Relaxed structures from a DFT study of these cases:
- Al in place of one Si atom in the top plane of the Si/Ti-terminated TiSi(210) surface; axes b < c < a
- Al in place of one Si atom 0.7 Å below the Si/Ti-terminated TiSi(210) surface; axes b < c < a
- Al in place of one Si atom 3.4 Å below the Si/Ti-terminated TiSi(210) surface; axes b < c < a
- Al in place of one Si atom 5.0 Å below the Si/Ti-terminated TiSi(210) surface; axes b < c < a

They can include metastable forms, forms that only their symmetry keeps from distorting, and reference structures, such as a clean host or a free molecule. Many lattices were held, and may come from another functional. Learned potentials proposed many of the starting structures, and made any amorphous part.

A slab (40 Si and 40 Ti atoms), relaxed in rev-vdW-DF2 with the first 24 atoms held:
80
Lattice="10.9641 0 0 -4.5495 8.8918 0 0 0 24" pbc="T T F"
Si 2.249 3.132 5.5
Si 7.063 4.437 5.5
Si -0.026 7.578 5.5
Si 4.788 8.883 5.5
Ti 0.701 1.08 5.642
Ti 4.493 4.382 5.642
Ti -1.574 5.526 5.642
Ti 2.218 8.828 5.642
Ti 3.853 1.25 6.136
Ti 8.75 2.393 6.136
Ti 1.578 5.696 6.136
Ti 6.475 6.839 6.136
Si 6.18 2.338 6.278
Si 0.03 3.644 6.278
Si 3.905 6.785 6.278
Si -2.245 8.089 6.278
Si -0.157 1.901 7.926
Si 4.657 3.206 7.926
Si -2.432 6.347 7.926
Si 2.382 7.652 7.926
Ti 2.087 3.151 8.068
Ti 6.984 4.295 8.068
Ti -0.188 7.597 8.068
Ti 4.709 8.741 8.068
Ti 1.445 0.032 8.577
Ti 6.354 1.152 8.576
Ti -0.83 4.478 8.577
Ti 4.079 5.598 8.576
Si 3.772 1.114 8.697
Si 8.593 2.408 8.7
Si 1.497 5.56 8.697
Si 6.318 6.854 8.7
Si 8.41 0.678 10.366
Si 2.264 1.978 10.366
Si 6.135 5.124 10.366
Si -0.011 6.424 10.366
Ti -0.312 1.919 10.496
Ti 4.585 3.067 10.494
Ti -2.587 6.365 10.496
Ti 2.31 7.513 10.494
Ti 7.75 3.241 10.976
Ti 1.683 4.39 10.973
Ti 5.476 7.687 10.976
Ti -0.592 8.836 10.973
Si 6.198 1.195 11.145
Si -0.886 4.325 11.143
Si 3.923 5.641 11.145
Si -3.161 8.77 11.143
Si -0.136 0.771 12.759
Si 3.754 3.881 12.758
Si -2.41 5.217 12.759
Si 1.479 8.327 12.758
Ti 8.245 0.717 12.96
Ti 2.2 1.819 12.958
Ti 5.971 5.163 12.96
Ti -0.074 6.265 12.958
Ti 5.346 2.002 13.445
Ti -0.728 3.159 13.442
Ti 3.071 6.448 13.445
Ti -3.003 7.605 13.441
Si 7.641 3.158 13.547
Si 1.551 4.344 13.544
Si 5.367 7.604 13.547
Si -0.724 8.79 13.544
Ti -0.186 0.642 15.267
Ti 3.619 3.922 15.267
Ti -2.46 5.088 15.267
Ti 1.345 8.368 15.267
Si 1.334 2.732 15.444
Si 6.203 3.927 15.444
Si -0.941 7.178 15.444
Si 3.929 8.373 15.444
Ti 2.97 0.834 15.691
Ti 7.896 1.918 15.693
Ti 0.696 5.28 15.691
Ti 5.622 6.364 15.693
Si 5.27 1.842 16.114
Si -0.905 3.197 16.111
Si 2.995 6.288 16.114
Si -3.18 7.643 16.111

A slab (1 Al, 39 Si and 40 Ti atoms), relaxed in rev-vdW-DF2 with the first 24 atoms held:
80
Lattice="10.9641 0 0 -4.5495 8.8918 0 0 0 24" pbc="T T F"
Si 2.249 3.132 5.5
Si 7.063 4.437 5.5
Si -0.026 7.578 5.5
Si 4.788 8.883 5.5
Ti 0.701 1.08 5.642
Ti 4.493 4.382 5.642
Ti -1.574 5.526 5.642
Ti 2.218 8.828 5.642
Ti 3.853 1.25 6.136
Ti 8.75 2.393 6.136
Ti 1.578 5.696 6.136
Ti 6.475 6.839 6.136
Si 6.18 2.338 6.278
Si 0.03 3.644 6.278
Si 3.905 6.785 6.278
Si -2.245 8.089 6.278
Si -0.157 1.901 7.926
Si 4.657 3.206 7.926
Si -2.432 6.347 7.926
Si 2.382 7.652 7.926
Ti 2.087 3.151 8.068
Ti 6.984 4.295 8.068
Ti -0.188 7.597 8.068
Ti 4.709 8.741 8.068
Ti 1.442 0.03 8.576
Ti 6.349 1.151 8.579
Ti -0.832 4.477 8.573
Ti 4.076 5.598 8.572
Si 3.77 1.111 8.7
Si 8.591 2.407 8.697
Si 1.495 5.559 8.695
Si 6.317 6.853 8.698
Si 8.405 0.678 10.366
Si 2.262 1.978 10.367
Si 6.133 5.123 10.364
Si -0.013 6.426 10.365
Ti -0.315 1.92 10.494
Ti 4.586 3.065 10.494
Ti -2.59 6.367 10.493
Ti 2.309 7.513 10.494
Ti 7.75 3.242 10.967
Ti 1.681 4.389 10.967
Ti 5.472 7.685 10.974
Ti -0.595 8.835 10.982
Si -0.886 4.326 11.137
Si 3.922 5.639 11.142
Si -3.161 8.77 11.144
Si 6.195 1.202 11.156
Si -0.141 0.768 12.756
Si 3.75 3.877 12.752
Si -2.415 5.215 12.752
Si 1.475 8.324 12.757
Ti 8.242 0.714 12.962
Ti 2.191 1.817 12.959
Ti 5.965 5.16 12.958
Ti -0.084 6.268 12.956
Ti -0.739 3.158 13.434
Ti 3.068 6.444 13.438
Ti -3.002 7.604 13.442
Ti 5.338 1.999 13.467
Si 7.634 3.157 13.535
Si 1.541 4.347 13.533
Si 5.367 7.6 13.547
Si -0.718 8.798 13.567
Ti -0.192 0.643 15.266
Ti 3.599 3.937 15.255
Ti -2.47 5.082 15.256
Ti 1.351 8.312 15.264
Si 1.323 2.742 15.438
Si 6.195 3.898 15.42
Si -0.961 7.17 15.448
Si 3.926 8.36 15.447
Ti 2.881 0.8 15.689
Ti 7.939 1.915 15.667
Ti 0.688 5.286 15.679
Ti 5.607 6.34 15.687
Si -0.904 3.208 16.108
Si 2.986 6.281 16.115
Si -3.212 7.617 16.113
Al 5.242 1.82 16.324

A slab (1 Al, 39 Si and 40 Ti atoms), relaxed in rev-vdW-DF2 with the first 24 atoms held:
80
Lattice="10.9641 0 0 -4.5495 8.8918 0 0 0 24" pbc="T T F"
Si 2.249 3.132 5.5
Si 7.063 4.437 5.5
Si -0.026 7.578 5.5
Si 4.788 8.883 5.5
Ti 0.701 1.08 5.642
Ti 4.493 4.382 5.642
Ti -1.574 5.526 5.642
Ti 2.218 8.828 5.642
Ti 3.853 1.25 6.136
Ti 8.75 2.393 6.136
Ti 1.578 5.696 6.136
Ti 6.475 6.839 6.136
Si 6.18 2.338 6.278
Si 0.03 3.644 6.278
Si 3.905 6.785 6.278
Si -2.245 8.089 6.278
Si -0.157 1.901 7.926
Si 4.657 3.206 7.926
Si -2.432 6.347 7.926
Si 2.382 7.652 7.926
Ti 2.087 3.151 8.068
Ti 6.984 4.295 8.068
Ti -0.188 7.597 8.068
Ti 4.709 8.741 8.068
Ti 1.443 0.03 8.575
Ti 6.352 1.151 8.574
Ti -0.831 4.477 8.578
Ti 4.077 5.597 8.573
Si 3.772 1.111 8.7
Si 8.592 2.409 8.698
Si 1.496 5.56 8.696
Si 6.318 6.854 8.698
Si 8.412 0.681 10.364
Si 2.265 1.979 10.365
Si 6.137 5.125 10.364
Si -0.009 6.427 10.37
Ti -0.311 1.926 10.493
Ti 4.588 3.066 10.492
Ti -2.586 6.365 10.499
Ti 2.315 7.515 10.492
Ti 7.752 3.245 10.972
Ti 1.685 4.39 10.967
Ti 5.476 7.689 10.97
Ti -0.59 8.838 10.985
Si 6.202 1.198 11.143
Si -0.884 4.331 11.148
Si 3.926 5.643 11.142
Si -3.155 8.769 11.142
Si -0.133 0.775 12.752
Si 3.761 3.88 12.754
Si -2.398 5.234 12.779
Si 1.48 8.329 12.756
Ti 8.248 0.721 12.956
Ti 2.208 1.816 12.954
Ti 5.975 5.166 12.955
Ti -0.06 6.263 12.961
Ti 5.351 2.003 13.44
Ti -0.729 3.158 13.439
Ti 3.074 6.45 13.441
Ti -3.013 7.616 13.444
Si 7.643 3.164 13.54
Si 1.556 4.342 13.531
Si 5.368 7.607 13.539
Si -0.713 8.78 13.585
Ti -0.191 0.647 15.258
Ti 3.61 3.915 15.263
Ti -2.495 5.059 15.282
Ti 1.408 8.405 15.261
Si 1.32 2.721 15.419
Si 6.188 3.922 15.44
Si 3.95 8.378 15.441
Al -0.91 7.175 15.577
Ti 2.951 0.873 15.699
Ti 7.893 1.92 15.685
Ti 0.765 5.224 15.712
Ti 5.62 6.36 15.683
Si 5.265 1.841 16.116
Si -0.909 3.194 16.108
Si 3.019 6.295 16.112
Si -3.216 7.655 16.118

A slab (1 Al, 39 Si and 40 Ti atoms), relaxed in rev-vdW-DF2 with the first 24 atoms held:
80
Lattice="10.9641 0 0 -4.5495 8.8918 0 0 0 24" pbc="T T F"
Si 2.249 3.132 5.5
Si 7.063 4.437 5.5
Si -0.026 7.578 5.5
Si 4.788 8.883 5.5
Ti 0.701 1.08 5.642
Ti 4.493 4.382 5.642
Ti -1.574 5.526 5.642
Ti 2.218 8.828 5.642
Ti 3.853 1.25 6.136
Ti 8.75 2.393 6.136
Ti 1.578 5.696 6.136
Ti 6.475 6.839 6.136
Si 6.18 2.338 6.278
Si 0.03 3.644 6.278
Si 3.905 6.785 6.278
Si -2.245 8.089 6.278
Si -0.157 1.901 7.926
Si 4.657 3.206 7.926
Si -2.432 6.347 7.926
Si 2.382 7.652 7.926
Ti 2.087 3.151 8.068
Ti 6.984 4.295 8.068
Ti -0.188 7.597 8.068
Ti 4.709 8.741 8.068
Ti 1.441 0.029 8.578
Ti 6.351 1.15 8.576
Ti -0.83 4.477 8.576
Ti 4.076 5.595 8.576
Si 3.771 1.113 8.699
Si 8.592 2.406 8.697
Si 1.497 5.56 8.697
Si 6.315 6.847 8.702
Si 8.41 0.677 10.37
Si 2.263 1.979 10.369
Si 6.16 5.124 10.396
Ti -2.58 6.393 10.448
Si -0.011 6.423 10.369
Ti -0.313 1.926 10.493
Ti 4.589 3.071 10.495
Ti 2.312 7.511 10.496
Ti 7.748 3.22 10.968
Ti 1.681 4.391 10.972
Ti 5.473 7.687 10.978
Ti -0.595 8.834 10.977
Si 6.193 1.195 11.148
Si 3.927 5.636 11.145
Si -3.166 8.777 11.149
Si -0.89 4.333 11.157
Si -0.157 0.776 12.757
Si 3.733 3.867 12.758
Al -2.436 5.263 12.773
Si 1.485 8.333 12.764
Ti 8.233 0.721 12.968
Ti 2.184 1.813 12.966
Ti 5.907 5.154 12.99
Ti -0.028 6.282 12.963
Ti 3.058 6.44 13.442
Ti 5.338 2.003 13.455
Ti -0.731 3.141 13.461
Si 1.542 4.336 13.55
Ti -3.031 7.686 13.487
Si 7.633 3.169 13.565
Si 5.349 7.607 13.55
Si -0.721 8.797 13.55
Ti -0.201 0.638 15.273
Ti 3.602 3.91 15.273
Ti -2.482 5.075 15.35
Ti 1.328 8.36 15.275
Si -0.968 7.169 15.423
Si 3.912 8.366 15.443
Si 1.318 2.725 15.455
Si 6.184 3.915 15.463
Ti 2.953 0.826 15.702
Ti 7.877 1.908 15.708
Ti 0.673 5.273 15.69
Ti 5.608 6.36 15.696
Si 5.249 1.832 16.126
Si -0.921 3.181 16.135
Si 2.977 6.279 16.112
Si -3.199 7.648 16.148

A slab (1 Al, 39 Si and 40 Ti atoms), relaxed in rev-vdW-DF2 with the first 24 atoms held:
80
Lattice="10.9641 0 0 -4.5495 8.8918 0 0 0 24" pbc="T T F"
Si 2.249 3.132 5.5
Si 7.063 4.437 5.5
Si -0.026 7.578 5.5
Si 4.788 8.883 5.5
Ti 0.701 1.08 5.642
Ti 4.493 4.382 5.642
Ti -1.574 5.526 5.642
Ti 2.218 8.828 5.642
Ti 3.853 1.25 6.136
Ti 8.75 2.393 6.136
Ti 1.578 5.696 6.136
Ti 6.475 6.839 6.136
Si 6.18 2.338 6.278
Si 0.03 3.644 6.278
Si 3.905 6.785 6.278
Si -2.245 8.089 6.278
Si -0.157 1.901 7.926
Si 4.657 3.206 7.926
Si -2.432 6.347 7.926
Si 2.382 7.652 7.926
Ti 2.087 3.151 8.068
Ti 6.984 4.295 8.068
Ti -0.188 7.597 8.068
Ti 4.709 8.741 8.068
Ti 4.087 5.594 8.528
Ti 1.447 0.029 8.578
Ti 6.351 1.153 8.581
Ti -0.827 4.479 8.576
Si 3.772 1.113 8.698
Si 8.593 2.411 8.702
Si 1.511 5.56 8.719
Si 6.319 6.852 8.699
Si 8.405 0.685 10.37
Si 2.264 1.974 10.37
Si 6.119 5.128 10.368
Si -0.028 6.417 10.37
Ti -0.312 1.92 10.502
Ti 4.588 3.049 10.497
Ti -2.595 6.367 10.499
Ti 2.25 7.572 10.475
Ti 7.744 3.244 10.977
Ti 1.629 4.356 10.987
Ti 5.509 7.725 10.962
Ti -0.587 8.835 10.977
Si -0.905 4.319 11.147
Si 6.197 1.206 11.162
Al 3.889 5.684 11.151
Si -3.149 8.775 11.151
Si -0.146 0.759 12.767
Si 3.74 3.881 12.765
Si -2.42 5.215 12.766
Si 1.469 8.327 12.77
Ti 8.235 0.713 12.967
Ti 2.187 1.814 12.972
Ti 5.976 5.146 12.987
Ti -0.084 6.259 12.968
Ti -0.739 3.15 13.449
Ti 5.332 1.997 13.462
Ti 3.035 6.449 13.52
Ti -3.019 7.601 13.451
Si 5.343 7.579 13.527
Si 7.633 3.15 13.552
Si 1.539 4.338 13.558
Si -0.735 8.786 13.553
Ti -0.201 0.631 15.275
Ti 3.602 3.912 15.288
Ti -2.474 5.079 15.275
Ti 1.33 8.356 15.283
Si 3.916 8.36 15.446
Si 1.316 2.723 15.453
Si 6.189 3.917 15.453
Si -0.956 7.169 15.452
Ti 2.955 0.826 15.7
Ti 7.881 1.907 15.7
Ti 0.682 5.271 15.707
Ti 5.609 6.36 15.695
Si 5.255 1.83 16.126
Si -0.925 3.186 16.118
Si -3.195 7.635 16.119
Si 2.981 6.279 16.159
